Relaxed structures: PbTiO3/KNbO3 on K0.5Na0.5TaO3(001)

Each layer is strained to the substrate's lattice, and an alloy is one ordered cell. In a superlattice, the layers' middles were held while the interfaces relaxed.

A superlattice of the two layers (K11Nb11O72Pb13Ti13), relaxed in r2SCAN:
120
Lattice="5.567 0 0 0 5.567 0 0 0 47.6587" pbc="T T T"
Nb 5.561 0.004 0.07
Ti 2.786 2.788 0.068
O 0.016 0.002 2.012
K 2.783 0.003 1.998
K 0 2.786 1.998
O 2.77 2.786 2.016
O 1.389 1.391 4.025
O 4.178 1.39 4.014
Nb 2.783 2.785 3.992
O 1.389 4.18 4.025
O 4.178 4.18 4.014
Nb 0.001 0.002 4.058
K 2.784 0.001 6.031
O 5.564 0.001 6.028
K 0 2.784 6.031
O 2.786 2.784 6.032
Nb 0 0 8.039
O 1.39 1.393 8.038
O 4.174 1.39 8.04
Nb 2.784 2.784 8.039
O 1.393 4.177 8.038
O 4.177 4.174 8.04
O 0.001 0 10.049
K 2.783 0 10.049
K 0 2.783 10.049
O 2.783 2.784 10.049
Nb 0 0 12.059
O 1.39 1.393 12.06
O 4.174 1.39 12.058
Nb 2.784 2.784 12.059
O 1.393 4.177 12.06
O 4.177 4.174 12.058
K 2.784 0 14.068
O 5.566 0 14.068
K 0 2.784 14.068
O 2.784 2.783 14.068
Nb 0 0 16.08
O 1.392 1.392 16.074
O 4.175 1.392 16.079
Nb 2.783 2.783 16.079
O 1.392 4.175 16.074
O 4.175 4.175 16.079
O 0.006 0 18.084
K 2.784 0 18.082
K 0.001 2.783 18.084
O 2.777 2.783 18.084
Nb 0.003 0 20.101
O 1.394 1.389 20.105
O 4.169 1.386 20.086
Nb 2.789 2.784 20.1
O 1.397 4.181 20.105
O 4.172 4.178 20.085
O 5.54 0 22.084
K 0.001 2.784 22.148
O 2.804 2.784 22.084
Pb 2.792 0.001 22.305
Ti 0.01 0.001 24.086
O 1.416 1.369 24.056
O 4.157 1.372 24.116
Ti 2.779 2.784 24.085
O 1.417 4.2 24.056
O 4.157 4.196 24.117
O 0.064 0.001 26.04
Pb 2.788 0.001 26.048
O 2.716 2.784 26.04
Pb 5.565 2.784 26.032
O 4.183 1.4 27.944
O 4.174 4.177 27.944
Ti 5.563 0.001 28.011
Ti 2.791 2.785 28.01
O 1.395 1.389 28.07
O 1.386 4.17 28.069
Pb 2.776 0.001 29.975
O 5.462 0 29.97
Pb 0.008 2.784 29.966
O 2.887 2.783 29.97
O 1.384 1.399 31.848
O 1.399 4.183 31.848
Ti 0 0 31.935
Ti 2.784 2.784 31.935
O 4.168 1.384 32.022
O 4.183 4.168 32.022
O 0.12 0 33.9
O 2.663 2.784 33.9
Pb 5.563 2.782 33.9
Pb 2.788 5.565 33.9
O 4.168 1.384 35.779
O 4.183 4.168 35.779
Ti 0 0 35.866
Ti 2.784 2.784 35.866
O 1.384 1.399 35.953
O 1.399 4.183 35.953
Pb 2.779 0.002 37.831
O 5.447 0 37.831
Pb 0.004 2.785 37.831
O 2.904 2.783 37.831
O 1.428 1.353 39.718
O 1.352 4.139 39.718
Ti 5.564 0.002 39.784
Ti 2.788 2.785 39.81
O 4.216 1.429 39.868
O 4.138 4.216 39.868
O 0.091 0.002 41.758
Pb 2.785 0.003 41.753
Pb 0.005 2.786 41.753
O 2.691 2.785 41.751
Ti 0.002 0.004 43.7
O 4.132 1.348 43.668
O 4.223 4.134 43.668
O 1.346 1.44 43.772
Ti 2.779 2.787 43.757
O 1.439 4.226 43.772
Pb 2.78 0.006 45.664
O 5.513 0.002 45.678
O 2.843 2.786 45.682
Pb 5.559 2.789 45.664
O 1.406 1.399 47.604
O 1.399 4.167 47.603
O 4.172 1.408 47.654
O 4.164 4.173 47.654
